Relaxed surfaces of CsAl3Sb2Te2 (I-4m2)

Miller indices refer to the conventional cell with roughly a = 4.4 Å, c = 27.5 Å. A slab's termination, or an adsorbate's site, needn't be the most stable one. Unless it was free, the lattice is the bulk crystal's, which may come from another functional.

A (100) slab (15 Al, 5 Cs, 10 Sb and 10 Te atoms), relaxed in r2SCAN+rVV10:
40
Lattice="4.3292 0 0 0 28.0905 0 0 0 25.0384" pbc="T T F"
Te 0 4.238 7.686
Sb 0 15.785 7.89
Sb 0 26.442 7.907
Cs 0 21.061 8.087
Te 0 9.676 8.194
Al 2.165 3.137 8.641
Al 2.165 14.5 8.712
Al 2.165 25.436 9.022
Cs 2.165 7.225 10.107
Te 2.165 18.773 10.121
Al 0 17.137 10.173
Al 0 27.748 10.242
Sb 2.165 1.263 10.439
Al 0 10.964 10.367
Sb 2.165 12.555 10.441
Te 2.165 23.197 10.371
Al 2.165 2.965 12.519
Te 0 4.518 12.519
Te 0 9.439 12.519
Al 2.165 14.23 12.519
Sb 0 15.831 12.519
Cs 0 20.791 12.519
Al 2.165 24.754 12.519
Sb 0 26.308 12.519
Sb 2.165 1.263 14.6
Sb 2.165 12.555 14.598
Al 0 10.964 14.671
Te 2.165 23.197 14.667
Al 0 27.748 14.796
Cs 2.165 7.225 14.932
Al 0 17.137 14.865
Te 2.165 18.773 14.917
Al 2.165 25.436 16.017
Al 2.165 14.5 16.326
Al 2.165 3.137 16.398
Te 0 9.676 16.844
Cs 0 21.061 16.952
Sb 0 15.785 17.149
Sb 0 26.442 17.131
Te 0 4.238 17.352

A (100) slab (24 Al, 8 Cs, 16 Sb and 16 Te atoms), relaxed in r2SCAN+rVV10 with the first 16 atoms held:
64
Lattice="4.3292 0 0 0 28.0905 0 0 0 31.5321" pbc="T T F"
Al 0 0 14.684
Sb 2.165 1.546 14.684
Cs 2.165 7.023 14.684
Al 0 10.965 14.684
Sb 2.165 12.5 14.684
Al 0 17.125 14.684
Te 2.165 18.679 14.684
Te 2.165 23.457 14.684
Al 2.165 3.08 16.848
Te 0 4.633 16.848
Te 0 9.412 16.848
Al 2.165 14.045 16.848
Sb 0 15.591 16.848
Cs 0 21.068 16.848
Al 2.165 25.011 16.848
Sb 0 26.545 16.848
Te 0 4.236 7.498
Sb 0 15.688 7.912
Sb 0 26.518 7.873
Te 0 9.565 8.241
Cs 0 21.193 8.244
Al 2.165 3.185 8.509
Al 2.165 14.415 8.754
Al 2.165 25.52 8.994
Cs 2.165 7.128 10.047
Al 0 17.085 10.175
Te 2.165 18.726 10.164
Al 0 27.889 10.177
Sb 2.165 1.384 10.38
Al 0 10.876 10.384
Sb 2.165 12.444 10.47
Te 2.165 23.379 10.482
Te 0 4.603 12.305
Al 2.165 3.057 12.49
Al 2.165 14.099 12.537
Sb 0 15.673 12.476
Sb 0 26.546 12.488
Te 0 9.376 12.604
Cs 0 20.981 12.586
Al 2.165 25.01 12.608
Cs 2.165 6.936 18.946
Al 0 10.965 18.924
Te 2.165 23.421 18.928
Al 0 0.054 18.995
Sb 2.165 12.501 19.044
Al 0 17.103 19.043
Sb 2.165 1.628 19.056
Te 2.165 18.648 19.227
Te 0 9.334 21.05
Al 2.165 24.921 21.148
Sb 0 26.489 21.062
Sb 0 15.429 21.152
Al 2.165 3.04 21.357
Te 0 4.68 21.368
Al 2.165 13.843 21.355
Cs 0 21.174 21.485
Al 0 11.474 22.538
Al 0 0.37 22.778
Al 0 17.23 23.023
Cs 2.165 7.147 23.289
Te 2.165 23.61 23.291
Sb 2.165 1.643 23.62
Sb 2.165 12.473 23.659
Te 2.165 18.281 24.034
